Relaxed crystal structures

GeC (P63mc), relaxed in HSE06:
{"group": "P6_3mc", "cell": {"a": 3.217, "c": 5.288}, "sites": [["Ge", "2b", "1/3", "2/3", 0], ["C", "2b", "1/3", "2/3", 0.375]]}

BeGa2GeN4 (Pmn21), relaxed in HSE06:
{"group": "Pmn2_1", "cell": {"a": 6.138, "b": 5.335, "c": 5.002}, "sites": [["Ga", "4b", 0.25, 0.1704, 0], ["Be", "2a", 0, 0.3371, 0.4977], ["Ge", "2a", 0, 0.6592, -0.0008], ["N", "2a", 0, 0.341, 0.1442], ["N", "2a", 0, 0.6468, 0.6268], ["N", "4b", 0.2555, 0.8209, 0.1103]]}

LiGaGe2N4 (Pmn21), relaxed in HSE06:
{"group": "Pmn2_1", "cell": {"a": 6.19, "b": 5.53, "c": 5.105}, "sites": [["Ge", "4b", 0.2494, 0.1602, 0], ["Li", "2a", 0, 0.3331, 0.5074], ["Ga", "2a", 0, 0.6668, 0.002], ["N", "2a", 0, 0.3305, 0.0998], ["N", "2a", 0, 0.6904, 0.6219], ["N", "4b", 0.2404, 0.8504, 0.137]]}

BeAl2GeN4 (Pmn21), relaxed in HSE06:
{"group": "Pmn2_1", "cell": {"a": 6.07, "b": 5.266, "c": 4.9}, "sites": [["Al", "4b", 0.25, 0.1692, 0], ["Be", "2a", 0, 0.3344, 0.4956], ["Ge", "2a", 0, 0.66, -0.0024], ["N", "2a", 0, 0.3339, 0.1338], ["N", "2a", 0, 0.6546, 0.6172], ["N", "4b", 0.2549, 0.8273, 0.1139]]}

MnGa2GeN4 (Pmn21), relaxed in HSE06:
{"group": "Pmn2_1", "cell": {"a": 6.501, "b": 5.517, "c": 5.216}, "sites": [["Ga", "4b", 0.2492, 0.1677, 0], ["Mn", "2a", 0, 0.3353, 0.5034], ["Ge", "2a", 0, 0.6769, -0.0004], ["N", "2a", 0, 0.3507, 0.0951], ["N", "2a", 0, 0.6958, 0.6429], ["N", "4b", 0.2289, 0.8369, 0.1267]]}
